Relaxed structures from a DFT study of MoCp(CO)(NO) adsorbed on Mo(110)

They can include metastable forms and reference structures, such as a clean host or a free molecule. Learned potentials proposed many of the starting structures, and made any amorphous part.

A slab (C6H5Mo101NO2), relaxed in rev-vdW-DF2 with the first 50 atoms held:
115
Lattice="13.6343 0 0 -4.5448 12.8545 0 0 0 25" pbc="T T F"
Mo 0 0 6
Mo 2.727 0 6
Mo 5.454 0 6
Mo 8.181 0 6
Mo 10.907 0 6
Mo -0.909 2.571 6
Mo 1.818 2.571 6
Mo 4.545 2.571 6
Mo 7.272 2.571 6
Mo 9.998 2.571 6
Mo -1.818 5.142 6
Mo 0.909 5.142 6
Mo 3.636 5.142 6
Mo 6.363 5.142 6
Mo 9.089 5.142 6
Mo -2.727 7.713 6
Mo 0 7.713 6
Mo 2.727 7.713 6
Mo 5.454 7.713 6
Mo 8.181 7.713 6
Mo -3.636 10.284 6
Mo -0.909 10.284 6
Mo 1.818 10.284 6
Mo 4.545 10.284 6
Mo 7.272 10.284 6
Mo 0.909 1.286 8.226
Mo 3.636 1.286 8.226
Mo 6.363 1.286 8.226
Mo 9.089 1.286 8.226
Mo 11.816 1.286 8.226
Mo 0 3.856 8.226
Mo 2.727 3.856 8.226
Mo 5.454 3.856 8.226
Mo 8.181 3.856 8.226
Mo 10.907 3.856 8.226
Mo -0.909 6.427 8.226
Mo 1.818 6.427 8.226
Mo 4.545 6.427 8.226
Mo 7.272 6.427 8.226
Mo 9.999 6.427 8.226
Mo -1.818 8.998 8.226
Mo 0.909 8.998 8.226
Mo 3.636 8.998 8.226
Mo 6.363 8.998 8.226
Mo 9.089 8.998 8.226
Mo -2.727 11.569 8.226
Mo 0 11.569 8.226
Mo 2.727 11.569 8.226
Mo 5.454 11.569 8.226
Mo 8.181 11.569 8.226
Mo 12.711 2.545 10.432
Mo 1.801 2.553 10.449
Mo 9.074 5.138 10.449
Mo 11.786 5.098 10.41
Mo 5.467 7.731 10.433
Mo 2.746 7.75 10.425
Mo 1.838 10.309 10.425
Mo 5.454 0.008 10.453
Mo 8.181 0.009 10.46
Mo 4.538 2.586 10.473
Mo 7.248 2.581 10.467
Mo 9.979 2.556 10.456
Mo 0.895 5.149 10.477
Mo 3.626 5.166 10.466
Mo 6.34 5.152 10.481
Mo -2.709 7.699 10.479
Mo 0.005 7.723 10.473
Mo 8.189 7.711 10.457
Mo -3.614 10.26 10.471
Mo -0.893 10.265 10.483
Mo 4.56 10.3 10.453
Mo 7.285 10.281 10.463
Mo -1.813 12.845 10.453
Mo 6.362 12.849 10.459
Mo 9.093 12.834 10.46
Mo 0.907 1.247 12.571
Mo 3.628 1.268 12.589
Mo 6.353 1.309 12.606
Mo 9.073 1.286 12.598
Mo 11.817 1.28 12.579
Mo 2.635 3.802 12.603
Mo 10.877 3.839 12.563
Mo 8.141 3.865 12.604
Mo -0.991 6.289 12.632
Mo 7.285 6.444 12.586
Mo 9.99 6.407 12.596
Mo 1.849 6.559 12.637
Mo 3.666 9.028 12.556
Mo 6.378 8.987 12.58
Mo 9.121 8.995 12.606
Mo -2.695 11.534 12.601
Mo 8.187 11.548 12.6
Mo 0.021 11.599 12.586
Mo 2.733 11.591 12.576
Mo 5.47 11.581 12.601
Mo -0.017 3.804 12.666
Mo 5.459 3.86 12.691
Mo 4.542 6.441 12.655
Mo -1.777 8.99 12.718
Mo 0.97 9.103 12.666
N 0.254 7.087 13.97
C 2.949 5.308 14.124
O -0.167 8.473 14.293
O 4.267 5.165 14.372
Mo 1.016 5.297 14.748
H 0.163 2.478 15.702
H 11.974 4.446 16.017
C 0.361 3.475 16.085
C -0.607 4.507 16.28
H 2.563 3.426 16.539
C 1.621 3.969 16.55
C 0.052 5.631 16.854
C 1.427 5.3 17.03
H -0.408 6.59 17.084
H 2.198 5.952 17.434

A slab (C6H5Mo101NO2), relaxed in rev-vdW-DF2 with the first 50 atoms held:
115
Lattice="13.6343 0 0 -4.5448 12.8545 0 0 0 25" pbc="T T F"
Mo 0 0 6
Mo 2.727 0 6
Mo 5.454 0 6
Mo 8.181 0 6
Mo 10.907 0 6
Mo -0.909 2.571 6
Mo 1.818 2.571 6
Mo 4.545 2.571 6
Mo 7.272 2.571 6
Mo 9.998 2.571 6
Mo -1.818 5.142 6
Mo 0.909 5.142 6
Mo 3.636 5.142 6
Mo 6.363 5.142 6
Mo 9.089 5.142 6
Mo -2.727 7.713 6
Mo 0 7.713 6
Mo 2.727 7.713 6
Mo 5.454 7.713 6
Mo 8.181 7.713 6
Mo -3.636 10.284 6
Mo -0.909 10.284 6
Mo 1.818 10.284 6
Mo 4.545 10.284 6
Mo 7.272 10.284 6
Mo 0.909 1.286 8.226
Mo 3.636 1.286 8.226
Mo 6.363 1.286 8.226
Mo 9.089 1.286 8.226
Mo 11.816 1.286 8.226
Mo 0 3.856 8.226
Mo 2.727 3.856 8.226
Mo 5.454 3.856 8.226
Mo 8.181 3.856 8.226
Mo 10.907 3.856 8.226
Mo -0.909 6.427 8.226
Mo 1.818 6.427 8.226
Mo 4.545 6.427 8.226
Mo 7.272 6.427 8.226
Mo 9.999 6.427 8.226
Mo -1.818 8.998 8.226
Mo 0.909 8.998 8.226
Mo 3.636 8.998 8.226
Mo 6.363 8.998 8.226
Mo 9.089 8.998 8.226
Mo -2.727 11.569 8.226
Mo 0 11.569 8.226
Mo 2.727 11.569 8.226
Mo 5.454 11.569 8.226
Mo 8.181 11.569 8.226
Mo 1.829 2.592 10.449
Mo -1.786 5.185 10.41
Mo 0.929 5.164 10.432
Mo -2.728 7.728 10.449
Mo 7.259 10.265 10.433
Mo 3.619 12.827 10.425
Mo 6.334 12.824 10.425
Mo 2.711 0.001 10.473
Mo 13.608 0.002 10.466
Mo 4.555 2.57 10.453
Mo 7.294 2.562 10.483
Mo 9.99 2.563 10.473
Mo 12.714 2.583 10.477
Mo 3.657 5.145 10.459
Mo 6.393 5.129 10.471
Mo 9.108 5.129 10.479
Mo 0.007 7.736 10.456
Mo 2.733 7.715 10.459
Mo 5.461 7.701 10.463
Mo 8.185 7.705 10.457
Mo -0.927 10.302 10.467
Mo 1.809 10.28 10.46
Mo 4.534 10.264 10.453
Mo 9.982 10.301 10.481
Mo 0.901 12.852 10.453
Mo 11.702 1.212 12.636
Mo 3.649 1.299 12.589
Mo 6.341 1.256 12.586
Mo 0.929 1.39 12.604
Mo 5.497 3.838 12.601
Mo 2.763 3.872 12.572
Mo 11.011 3.98 12.633
Mo 1.824 6.43 12.578
Mo 4.567 6.429 12.6
Mo 7.285 6.399 12.606
Mo 10.015 6.442 12.596
Mo -0.902 6.462 12.563
Mo -1.839 9.033 12.604
Mo 0.903 9.014 12.598
Mo 3.63 8.979 12.601
Mo 6.378 8.987 12.58
Mo 9.079 8.98 12.586
Mo 5.435 11.531 12.556
Mo -0.026 11.571 12.607
Mo 2.708 11.556 12.576
Mo 9.011 1.192 12.666
Mo 8.202 3.821 12.718
Mo 0.045 3.891 12.667
Mo -2.728 11.563 12.69
Mo 8.166 11.568 12.654
N 10.671 2.539 13.969
C 13.245 0.59 14.125
O 9.224 2.474 14.292
O 9.278 12.252 14.372
Mo 12.614 2.417 14.747
H 1.132 4.446 15.659
C 0.364 3.791 16.059
H -1.447 5.117 16.122
C -0.991 4.153 16.337
H 1.459 1.858 16.391
C 0.542 2.435 16.475
C 11.991 3.025 16.915
C 12.937 1.964 17.007
H 10.944 2.973 17.202
H 12.746 0.964 17.388

A slab (C6H5Mo101NO2), relaxed in rev-vdW-DF2 with the first 50 atoms held:
115
Lattice="13.6343 0 0 -4.5448 12.8545 0 0 0 25" pbc="T T F"
Mo 0 0 6
Mo 2.727 0 6
Mo 5.454 0 6
Mo 8.181 0 6
Mo 10.907 0 6
Mo -0.909 2.571 6
Mo 1.818 2.571 6
Mo 4.545 2.571 6
Mo 7.272 2.571 6
Mo 9.998 2.571 6
Mo -1.818 5.142 6
Mo 0.909 5.142 6
Mo 3.636 5.142 6
Mo 6.363 5.142 6
Mo 9.089 5.142 6
Mo -2.727 7.713 6
Mo 0 7.713 6
Mo 2.727 7.713 6
Mo 5.454 7.713 6
Mo 8.181 7.713 6
Mo -3.636 10.284 6
Mo -0.909 10.284 6
Mo 1.818 10.284 6
Mo 4.545 10.284 6
Mo 7.272 10.284 6
Mo 0.909 1.286 8.226
Mo 3.636 1.286 8.226
Mo 6.363 1.286 8.226
Mo 9.089 1.286 8.226
Mo 11.816 1.286 8.226
Mo 0 3.856 8.226
Mo 2.727 3.856 8.226
Mo 5.454 3.856 8.226
Mo 8.181 3.856 8.226
Mo 10.907 3.856 8.226
Mo -0.909 6.427 8.226
Mo 1.818 6.427 8.226
Mo 4.545 6.427 8.226
Mo 7.272 6.427 8.226
Mo 9.999 6.427 8.226
Mo -1.818 8.998 8.226
Mo 0.909 8.998 8.226
Mo 3.636 8.998 8.226
Mo 6.363 8.998 8.226
Mo 9.089 8.998 8.226
Mo -2.727 11.569 8.226
Mo 0 11.569 8.226
Mo 2.727 11.569 8.226
Mo 5.454 11.569 8.226
Mo 8.181 11.569 8.226
Mo 12.711 2.545 10.432
Mo 1.801 2.554 10.449
Mo 9.074 5.138 10.449
Mo 11.786 5.098 10.41
Mo 5.467 7.731 10.433
Mo 2.746 7.75 10.425
Mo 1.838 10.309 10.425
Mo 5.454 0.009 10.453
Mo 8.181 0.009 10.46
Mo 4.538 2.586 10.473
Mo 7.248 2.581 10.467
Mo 9.979 2.557 10.456
Mo 0.894 5.149 10.477
Mo 3.626 5.166 10.466
Mo 6.34 5.152 10.481
Mo -2.709 7.699 10.479
Mo 0.005 7.723 10.473
Mo 8.189 7.711 10.457
Mo -3.614 10.259 10.471
Mo -0.893 10.266 10.483
Mo 4.56 10.3 10.453
Mo 7.285 10.281 10.463
Mo -1.813 12.846 10.453
Mo 6.362 12.848 10.459
Mo 9.093 12.834 10.459
Mo 0.906 1.246 12.572
Mo 3.627 1.268 12.589
Mo 6.352 1.309 12.606
Mo 9.072 1.286 12.598
Mo 11.816 1.279 12.578
Mo 2.634 3.802 12.605
Mo 10.877 3.838 12.563
Mo 8.141 3.865 12.604
Mo -0.991 6.289 12.633
Mo 7.285 6.444 12.586
Mo 9.99 6.407 12.596
Mo 1.85 6.56 12.636
Mo 3.666 9.028 12.556
Mo 6.378 8.987 12.58
Mo 9.121 8.995 12.606
Mo -2.695 11.534 12.601
Mo 8.187 11.547 12.6
Mo 0.02 11.599 12.586
Mo 2.733 11.591 12.576
Mo 5.47 11.581 12.601
Mo -0.017 3.802 12.667
Mo 5.459 3.859 12.69
Mo 4.542 6.441 12.655
Mo -1.777 8.99 12.718
Mo 0.971 9.103 12.666
N 0.255 7.09 13.969
C 2.949 5.312 14.125
O -0.167 8.475 14.292
O 4.266 5.165 14.372
Mo 1.016 5.299 14.747
H -0.196 2.602 15.659
C 0.173 3.542 16.06
H -1.671 4.82 16.126
C -0.611 4.704 16.34
H 2.359 3.137 16.388
C 1.514 3.816 16.474
C 0.244 5.688 16.917
C 1.555 5.14 17.006
H -0.049 6.695 17.205
H 2.439 5.647 17.386

A slab (C6H5Mo101NO2), relaxed in rev-vdW-DF2 with the first 50 atoms held:
115
Lattice="13.6343 0 0 -4.5448 12.8545 0 0 0 25" pbc="T T F"
Mo 0 0 6
Mo 2.727 0 6
Mo 5.454 0 6
Mo 8.181 0 6
Mo 10.907 0 6
Mo -0.909 2.571 6
Mo 1.818 2.571 6
Mo 4.545 2.571 6
Mo 7.272 2.571 6
Mo 9.998 2.571 6
Mo -1.818 5.142 6
Mo 0.909 5.142 6
Mo 3.636 5.142 6
Mo 6.363 5.142 6
Mo 9.089 5.142 6
Mo -2.727 7.713 6
Mo 0 7.713 6
Mo 2.727 7.713 6
Mo 5.454 7.713 6
Mo 8.181 7.713 6
Mo -3.636 10.284 6
Mo -0.909 10.284 6
Mo 1.818 10.284 6
Mo 4.545 10.284 6
Mo 7.272 10.284 6
Mo 0.909 1.286 8.226
Mo 3.636 1.286 8.226
Mo 6.363 1.286 8.226
Mo 9.089 1.286 8.226
Mo 11.816 1.286 8.226
Mo 0 3.856 8.226
Mo 2.727 3.856 8.226
Mo 5.454 3.856 8.226
Mo 8.181 3.856 8.226
Mo 10.907 3.856 8.226
Mo -0.909 6.427 8.226
Mo 1.818 6.427 8.226
Mo 4.545 6.427 8.226
Mo 7.272 6.427 8.226
Mo 9.999 6.427 8.226
Mo -1.818 8.998 8.226
Mo 0.909 8.998 8.226
Mo 3.636 8.998 8.226
Mo 6.363 8.998 8.226
Mo 9.089 8.998 8.226
Mo -2.727 11.569 8.226
Mo 0 11.569 8.226
Mo 2.727 11.569 8.226
Mo 5.454 11.569 8.226
Mo 8.181 11.569 8.226
Mo 5.477 0.02 10.439
Mo 8.204 0.018 10.442
Mo 4.534 2.578 10.447
Mo 11.795 5.115 10.43
Mo -0.009 7.693 10.449
Mo 5.449 7.713 10.45
Mo 10.897 7.689 10.431
Mo 1.846 10.328 10.42
Mo -0.905 2.561 10.46
Mo 1.818 2.574 10.45
Mo 7.271 2.579 10.461
Mo 9.998 2.564 10.462
Mo 6.349 5.147 10.457
Mo 9.075 5.131 10.453
Mo 0.895 5.156 10.489
Mo 3.623 5.158 10.461
Mo 2.704 7.721 10.49
Mo 8.177 7.714 10.45
Mo -3.627 10.28 10.468
Mo -0.886 10.267 10.482
Mo 4.54 10.298 10.471
Mo 7.279 10.277 10.452
Mo -4.527 12.839 10.466
Mo 6.374 12.848 10.463
Mo -1.826 12.851 10.459
Mo 0.935 1.254 12.592
Mo 3.625 1.312 12.597
Mo 6.365 1.313 12.556
Mo 9.104 1.289 12.593
Mo 11.817 1.271 12.595
Mo -0.009 3.803 12.575
Mo 10.904 3.847 12.584
Mo 2.7 3.875 12.598
Mo 5.442 3.877 12.593
Mo 8.173 3.854 12.592
Mo -0.981 6.371 12.647
Mo 4.529 6.424 12.608
Mo 7.255 6.428 12.598
Mo 9.984 6.406 12.564
Mo -1.891 8.918 12.614
Mo 3.703 8.966 12.584
Mo 6.384 8.999 12.595
Mo 9.082 8.991 12.603
Mo 5.48 11.571 12.588
Mo 8.221 11.557 12.597
Mo -0.041 11.691 12.586
Mo 1.803 6.4 12.706
Mo 1.016 9.13 12.683
Mo -2.683 11.523 12.724
Mo 2.738 11.58 12.714
N -0.313 8.184 13.895
O 0.214 6.812 14.265
C 1.265 10.748 14.264
Mo -0.579 10.072 14.719
O 2.307 11.335 14.757
H -3.095 11.744 15.505
C -2.255 11.2 15.941
H -0.675 12.782 16.132
H -3.082 9.128 16.2
C -2.263 9.828 16.345
C -0.993 11.758 16.308
C -0.219 10.732 16.928
C -1.002 9.541 16.95
H -0.686 8.576 17.339
H 0.798 10.839 17.295
